Relaxed structures: I4/mmm Y2BiO2(001) on F-43m ZnS(100)

2 cells of Y2BiO2(001) on 2 of ZnS(100), with [110] along [001]; the film is strained by −1.5% and −1.5% in the plane and +1.2% along its normal. The learned potential PET-MAD placed the film on the substrate, for up to three pairs of terminations. DFT then relaxed up to 6 Å on each side of the interface, with the rest of the substrate held and the rest of the film rigid, and the same atoms of each slab alone.

The interface (4 Bi, 8 O, 14 S, 8 Y and 14 Zn atoms), relaxed in r2SCAN+rVV10:
48
Lattice="3.7975 3.7975 0 -3.7975 3.7975 0 0 0 46.08" pbc="T T F"
S -0.004 1.899 7.056
Zn -0.004 0.452 8.665
Zn -0.002 3.349 8.664
S -1.901 3.801 9.927
S 1.893 3.801 9.929
Zn -1.876 5.699 11.281
Zn 1.87 5.699 11.283
S -0.003 1.899 12.609
S -0.003 5.697 12.638
Zn 0 0 13.964
Zn 0 3.797 13.964
S -1.899 3.798 15.306
S 1.899 3.797 15.306
Zn -1.899 1.899 16.649
Zn 1.899 1.899 16.649
S 0 1.899 17.992
S 0 5.696 17.992
Zn 0 0 19.334
Zn 0 3.797 19.334
S -1.886 3.797 20.672
S 1.892 3.797 20.675
Zn -1.876 1.897 22.015
Zn -1.875 5.697 22.015
S 0.026 1.76 23.377
S 0.027 5.834 23.378
Zn -0.29 3.797 24.251
Zn 3.072 3.798 25.119
S -1.354 3.797 26.187
Y 0.656 1.897 27.583
Y 0.656 5.697 27.582
O -1.24 1.88 28.723
O -3.151 3.797 28.725
O 0.677 3.797 28.706
O -1.24 5.714 28.723
Y -1.236 3.797 29.821
Y 2.558 3.797 29.864
Bi 0.664 1.898 32.121
Bi 0.664 5.696 32.121
Y -1.245 3.797 34.358
Y 2.553 3.797 34.358
O -1.242 1.899 35.461
O -3.142 3.797 35.461
O 0.656 3.796 35.461
O -1.242 5.696 35.461
Y 0.654 1.897 36.614
Y 0.654 5.695 36.614
Bi -1.239 3.793 39.071
Bi 2.558 3.793 39.071

The strained slab of I4/mmm Y2BiO2(001) alone (4 Bi, 8 O and 8 Y atoms), relaxed in r2SCAN+rVV10:
20
Lattice="3.7975 3.7975 0 -3.7975 3.7975 0 0 0 25.6" pbc="T T F"
Y 0.685 1.895 7.146
Y 0.685 5.693 7.146
O -1.214 1.896 8.162
O -3.112 3.794 8.163
O 0.685 3.794 8.162
O -1.214 5.694 8.162
Y -1.213 3.795 9.398
Y 2.584 3.795 9.397
Bi 0.686 1.895 11.493
Bi 0.686 5.692 11.493
Y -1.222 3.794 13.731
Y 2.575 3.794 13.731
O -1.219 1.895 14.833
O -3.119 3.793 14.834
O 0.679 3.793 14.834
O -1.219 5.693 14.833
Y 0.677 1.894 15.987
Y 0.677 5.692 15.987
Bi -1.216 3.79 18.444
Bi 2.581 3.79 18.444

The interface (4 Bi, 8 O, 14 S, 8 Y and 14 Zn atoms), relaxed in r2SCAN+rVV10:
48
Lattice="3.7975 3.7975 0 -3.7975 3.7975 0 0 0 44.8" pbc="T T F"
Zn 1.893 1.901 7.218
S -0.215 1.901 7.419
S 0.205 5.699 7.414
Zn -0.002 0.001 8.805
Zn -0.002 3.801 8.805
S -1.901 3.815 10.157
S 1.896 3.783 10.156
Zn -1.898 1.899 11.496
Zn 1.899 1.901 11.517
S 0 1.899 12.839
S 0 5.696 12.839
Zn 0 0 14.182
Zn 0 3.797 14.182
S -1.899 3.798 15.524
S 1.899 3.797 15.524
Zn -1.899 1.899 16.867
Zn 1.899 1.899 16.867
S 0 1.899 18.21
S 0 5.696 18.21
Zn -0.011 3.798 19.547
Zn -3.786 3.798 19.554
S -1.893 3.797 20.902
S 1.894 3.797 20.879
Zn 1.859 1.928 22.236
Zn 1.858 5.666 22.236
S -0.017 1.828 23.604
S -0.017 5.765 23.604
Zn -1.081 3.796 24.46
Y 1.002 1.82 26.199
Y 1.002 5.77 26.199
O 1.019 3.795 27.201
O -0.895 1.874 27.315
O -0.895 5.716 27.316
O -2.831 3.795 27.419
Y -0.865 3.795 28.399
Y 2.852 3.795 28.47
Bi 0.988 1.896 30.711
Bi 0.988 5.693 30.711
Y -0.92 3.795 32.948
Y 2.877 3.795 32.948
O -0.918 1.896 34.051
O -2.817 3.794 34.051
O 0.98 3.794 34.051
O -0.918 5.693 34.051
Y 0.978 1.895 35.205
Y 0.978 5.692 35.205
Bi -0.915 3.791 37.661
Bi 2.882 3.791 37.661
